Relaxed point defects in HgAc2S4 (I-42d)

Each is one defect in a periodic cell, named by the atoms that it adds and removes. Nearby atoms may have rearranged, and its site needn't be the most stable one. Unless it was free, the lattice is the bulk crystal's, which may come from another functional.

Ge in place of one Ac atom (Ac15GeHg8S32, charge +1), relaxed in r2SCAN:
56
Lattice="0 -9.8254 9.1105 9.8254 0 9.1105 -9.8254 0 9.1105" pbc="T T T"
S 0.47 -2.641 3.287
Ac 2.256 -2.453 5.691
S -2.58 -0.48 5.809
Hg 4.883 -0.025 7.041
Ac -2.446 -2.643 7.904
S 4.387 -2.402 7.859
S -5.376 -2.294 7.937
S -0.517 -7.503 7.951
S 0.47 -2.264 8.093
S 7.476 -0.576 10.12
Ac -2.542 -7.364 10.246
Ac 2.577 -2.48 10.238
Ac -7.247 -2.436 10.253
S -2.387 -0.021 10.274
S 2.25 -5.417 10.373
S -2.344 -4.33 10.372
Hg -0.046 -4.877 11.594
S 5.571 -7.282 12.195
Ac 2.487 -7.56 12.49
S -0.516 -7.238 12.542
S 0.501 -2.496 12.468
Ac -2.474 -2.174 12.544
S -4.429 -7.256 12.614
S 4.447 -2.62 12.555
S -5.441 -2.511 12.633
Ac 7.377 -2.269 12.586
Hg 4.977 -5.03 13.239
Hg -4.944 -4.886 13.467
S 2.718 -5.437 14.649
S -2.583 -4.386 14.621
Ac 7.434 -7.403 14.685
S -7.279 -5.423 14.687
S 7.251 -4.433 14.682
Ac 2.397 -2.454 14.803
S 2.553 -9.31 14.909
Ac -2.392 -7.337 14.92
S -2.585 -0.527 14.982
Hg -4.848 -9.705 16.377
S 5.392 -7.477 16.991
Ac -7.342 -7.175 17.108
Ac 2.408 -7.194 17.053
Ac -2.471 -2.735 17.06
S 0.502 -2.413 17.136
S -4.259 -7.449 17.406
S -0.706 -7.404 17.515
Hg -0.044 -0.033 18.032
Hg -0.013 -9.818 18.402
S -7.567 -9.323 19.227
S 2.378 -9.304 19.245
S -2.379 -4.887 19.332
Ge -2.334 -7.366 19.362
S 2.378 -5.437 19.466
Hg -0.007 -4.918 20.314
S -0.704 -7.336 21.2
Ac 2.414 -7.546 21.659
S 2.72 -9.297 24.065

Ge in place of one Ac atom (Ac15GeHg8S32, charge -1), loosely relaxed in r2SCAN:
56
Lattice="0 -9.8254 9.1105 9.8254 0 9.1105 -9.8254 0 9.1105" pbc="T T T"
S 0.556 -2.532 3.267
Ac 2.255 -2.414 5.655
S -2.38 -0.562 5.876
Hg 4.982 -0.061 7.012
S 4.425 -2.388 7.886
S -5.326 -2.302 7.886
Ac -2.225 -2.647 7.983
S 0.625 -2.497 8.041
S -0.576 -7.489 8.098
S 7.474 -0.598 10.118
S -2.409 -0.541 10.118
Ac 2.558 -2.447 10.225
Ac -2.617 -7.461 10.308
S 2.316 -5.396 10.32
Ac -7.217 -2.364 10.308
S -2.374 -4.481 10.38
Hg -0.026 -4.955 11.34
Ac 2.49 -7.482 12.459
S -0.486 -7.287 12.467
S 5.495 -7.157 12.544
S 0.513 -2.61 12.46
Ac -2.437 -2.318 12.523
S -4.493 -7.327 12.604
S -5.383 -2.579 12.605
S 4.465 -2.531 12.569
Ac 7.466 -2.248 12.624
Hg -4.935 -4.965 13.577
Hg 4.963 -4.832 13.846
S -7.304 -5.374 14.642
S 2.628 -5.349 14.679
S -2.614 -4.458 14.682
S 7.317 -4.468 14.728
Ac 2.378 -2.301 14.745
S 2.723 -9.294 14.799
Ac 7.523 -7.463 14.755
Ac -2.304 -7.464 14.886
S -2.523 -0.605 14.969
Hg -4.779 -9.778 16.91
S 5.436 -7.516 17.012
S -4.491 -7.412 16.95
Ac 2.423 -7.267 16.975
Ac -7.44 -7.162 16.989
S -0.448 -7.212 17.118
Ac -2.457 -2.759 17.098
S 0.526 -2.407 17.167
Hg -0.032 -0.041 18.024
Hg -0.263 -9.313 18.703
S -7.508 -9.268 19.201
S 2.211 -9.288 19.225
S 2.4 -5.389 19.415
S -2.383 -4.546 19.606
Hg 0.02 -4.946 19.68
Ge -2.64 -7.099 19.914
S -0.687 -7.301 21.41
Ac 2.329 -7.522 21.678
S 2.2 -9.235 23.988

Ge in place of one Ac atom (Ac15GeHg8S32, atomic moments summing to 0.6 μB), loosely relaxed in r2SCAN:
56
Lattice="0 -9.8254 9.1105 9.8254 0 9.1105 -9.8254 0 9.1105" pbc="T T T"
S 0.527 -2.559 3.192
Ac 2.214 -2.392 5.618
S -2.348 -0.587 5.851
Hg 4.96 -0.084 7.076
S 4.411 -2.419 7.846
S -5.324 -2.296 7.854
Ac -2.215 -2.649 7.973
S 0.631 -2.454 8.045
S -0.557 -7.49 8.133
S 7.459 -0.641 10.083
S -2.443 -0.53 10.059
Ac 2.577 -2.442 10.244
Ac -2.6 -7.475 10.333
S 2.304 -5.395 10.321
Ac -7.17 -2.348 10.282
S -2.389 -4.488 10.363
Hg -0.044 -4.952 11.321
Ac 2.447 -7.484 12.42
S 0.5 -2.602 12.438
S -0.5 -7.277 12.506
S 5.548 -7.201 12.529
Ac -2.434 -2.303 12.488
S -4.505 -7.338 12.619
S -5.388 -2.57 12.605
S 4.45 -2.493 12.61
Ac 7.427 -2.218 12.617
Hg -4.929 -4.946 13.531
Hg 4.974 -4.708 14.172
S -7.318 -5.365 14.596
S -2.607 -4.483 14.639
S 2.654 -5.328 14.653
S 7.365 -4.508 14.668
Ac 2.328 -2.227 14.727
S 2.758 -9.275 14.757
Ac -2.348 -7.484 14.928
Ac 7.552 -7.54 14.852
S -2.515 -0.638 14.968
Hg -4.782 -9.772 17.023
S 5.435 -7.539 17.005
Ac 2.408 -7.288 16.963
Ac -7.423 -7.123 16.976
Ac -2.465 -2.78 17.022
S -4.471 -7.417 17.073
S -0.443 -7.227 17.104
S 0.523 -2.455 17.188
Hg -0.03 -0.069 18.039
Hg -0.261 -9.384 18.609
S -7.504 -9.272 19.163
S 2.202 -9.287 19.224
S 2.419 -5.378 19.365
Hg 0.075 -4.84 19.605
S -2.363 -4.657 19.598
Ge -2.6 -6.955 20.17
S -0.739 -7.396 21.398
Ac 2.378 -7.508 21.635
S 2.125 -9.175 23.967

Ge in place of one Ac atom (Ac15GeHg8S32, charge +1), relaxed in HSE06:
56
Lattice="0 -9.8254 9.1105 9.8254 0 9.1105 -9.8254 0 9.1105" pbc="T T T"
S 0.47 -2.678 3.299
Ac 2.271 -2.453 5.69
S -2.594 -0.484 5.816
Hg 4.879 -0.027 7.052
S -0.52 -7.53 7.929
Ac -2.437 -2.673 7.88
S 4.38 -2.377 7.876
S -5.37 -2.279 7.959
S 0.468 -2.226 8.081
S 7.504 -0.576 10.132
Ac -2.52 -7.365 10.246
Ac 2.552 -2.48 10.239
Ac -7.272 -2.431 10.253
S 2.228 -5.414 10.356
S -2.316 -4.332 10.36
Hg -0.042 -4.88 11.6
S 5.576 -7.262 12.195
Ac 2.486 -7.54 12.492
S 4.456 -2.634 12.534
S 0.505 -2.528 12.491
Ac -2.475 -2.191 12.547
S -4.432 -7.231 12.604
S -0.522 -7.209 12.564
S -5.445 -2.537 12.617
Ac 7.388 -2.243 12.609
Hg 4.979 -5.023 13.205
Hg -4.95 -4.886 13.459
S -2.616 -4.377 14.634
Ac 7.413 -7.409 14.666
S -7.256 -5.427 14.705
S 2.753 -5.443 14.665
S 7.234 -4.429 14.674
Ac 2.43 -2.454 14.802
S 2.578 -9.308 14.894
Ac -2.414 -7.33 14.939
S -2.616 -0.535 14.972
Hg -4.846 -9.713 16.411
S 5.392 -7.503 17
Ac -7.342 -7.195 17.108
Ac 2.413 -7.211 17.055
Ac -2.474 -2.719 17.058
S 0.505 -2.379 17.113
S -4.253 -7.47 17.403
S -0.716 -7.434 17.512
Hg -0.041 -0.029 18.026
Hg -0.024 -9.819 18.438
S -7.59 -9.322 19.243
S 2.351 -9.305 19.265
S -2.369 -4.943 19.278
S -2.374 -9.792 19.439
Ge -2.297 -7.368 19.361
S 2.35 -5.432 19.446
Hg -0.021 -4.916 20.276
S -0.716 -7.305 21.204
Ac 2.415 -7.528 21.657
S 2.754 -9.292 24.049

Ge in place of one Ac atom (Ac15GeHg8S32, atomic moments summing to 0.6 μB), relaxed in HSE06:
56
Lattice="0 -9.8254 9.1105 9.8254 0 9.1105 -9.8254 0 9.1105" pbc="T T T"
S 0.557 -2.409 3.23
Ac 2.23 -2.357 5.605
S -2.275 -0.585 5.862
Hg 4.964 -0.051 7.257
S -5.328 -2.295 7.84
S 4.439 -2.375 7.864
Ac -2.174 -2.652 7.97
S 0.677 -2.658 8.032
S -0.583 -7.482 8.16
Hg 9.796 -0.067 9.149
S -2.417 -0.527 10.05
S 7.469 -0.62 10.1
Ac 2.579 -2.464 10.248
Ac -2.613 -7.436 10.34
S 2.331 -5.42 10.342
Ac -7.212 -2.385 10.293
S -2.354 -4.474 10.366
Hg -0.014 -4.941 11.311
Ac 2.419 -7.525 12.427
S 0.503 -2.597 12.421
S -0.507 -7.26 12.491
Ac -2.454 -2.294 12.483
S -4.485 -7.343 12.63
S 5.541 -7.215 12.559
S -5.39 -2.599 12.578
S 4.452 -2.435 12.629
Ac 7.475 -2.247 12.635
Hg -4.923 -4.951 13.658
Hg 4.955 -4.672 14.169
S -7.3 -5.354 14.575
S 2.644 -5.31 14.616
S -2.602 -4.481 14.639
S 7.332 -4.515 14.685
Ac 2.304 -2.201 14.733
S 2.722 -9.256 14.786
Ac 7.604 -7.571 14.856
Ac -2.334 -7.49 14.917
S -2.516 -0.645 14.955
Hg -4.784 -9.788 16.916
Ac 2.39 -7.258 16.909
S 5.431 -7.528 16.99
S -4.518 -7.443 16.97
Ac -7.477 -7.113 16.953
Ac -2.43 -2.739 17.002
S -0.472 -7.175 17.159
S 0.52 -2.45 17.185
Hg -0.244 -9.372 18.744
S -7.501 -9.276 19.129
S 2.197 -9.281 19.185
Hg 0.024 -5.107 19.244
S 2.403 -5.403 19.328
S -2.343 -4.669 19.563
Ge -2.642 -6.957 20.182
S -0.757 -7.422 21.362
Ac 2.406 -7.496 21.625
S 2.001 -9.145 23.931

Ge in place of one Ac atom (Ac15GeHg8S32, charge -1), relaxed in HSE06:
56
Lattice="0 -9.8254 9.1105 9.8254 0 9.1105 -9.8254 0 9.1105" pbc="T T T"
S 0.565 -2.491 3.274
Ac 2.27 -2.415 5.651
S -2.386 -0.576 5.861
Hg 4.974 -0.047 7.001
S 4.429 -2.359 7.895
S -5.323 -2.291 7.905
Ac -2.21 -2.634 7.987
S 0.645 -2.534 8.033
S -0.574 -7.506 8.092
S -2.393 -0.554 10.114
S 7.495 -0.598 10.135
Ac 2.553 -2.448 10.235
Ac -2.612 -7.458 10.314
S 2.312 -5.412 10.328
Ac -7.22 -2.35 10.305
S -2.339 -4.478 10.367
Hg -0.017 -4.958 11.35
Ac 2.472 -7.484 12.466
S -0.495 -7.275 12.482
S 0.521 -2.62 12.466
Ac -2.426 -2.326 12.516
S -4.508 -7.32 12.6
S 5.5 -7.131 12.561
S -5.379 -2.61 12.59
S 4.461 -2.528 12.585
Ac 7.474 -2.27 12.618
Hg -4.921 -4.972 13.585
Hg 4.957 -4.811 13.854
S -7.282 -5.379 14.639
S 2.637 -5.344 14.689
S -2.62 -4.466 14.696
S 7.302 -4.461 14.733
Ac 2.382 -2.288 14.749
S 2.722 -9.296 14.802
Ac 7.533 -7.461 14.755
Ac -2.336 -7.477 14.891
S -2.541 -0.598 14.946
Hg -4.773 -9.783 16.885
S 5.432 -7.529 17.01
S -4.491 -7.442 16.968
Ac 2.415 -7.274 16.976
Ac -7.438 -7.167 16.99
S -0.457 -7.265 17.112
Ac -2.455 -2.73 17.084
S 0.531 -2.378 17.164
Hg -0.03 -0.036 18.039
Hg -0.256 -9.331 18.69
S -7.506 -9.261 19.196
S 2.203 -9.286 19.253
S 2.347 -5.381 19.381
S -2.374 -4.541 19.58
Hg -0.004 -4.955 19.685
Ge -2.654 -7.088 19.916
S -0.701 -7.312 21.407
Ac 2.315 -7.503 21.669
S 2.209 -9.225 23.972
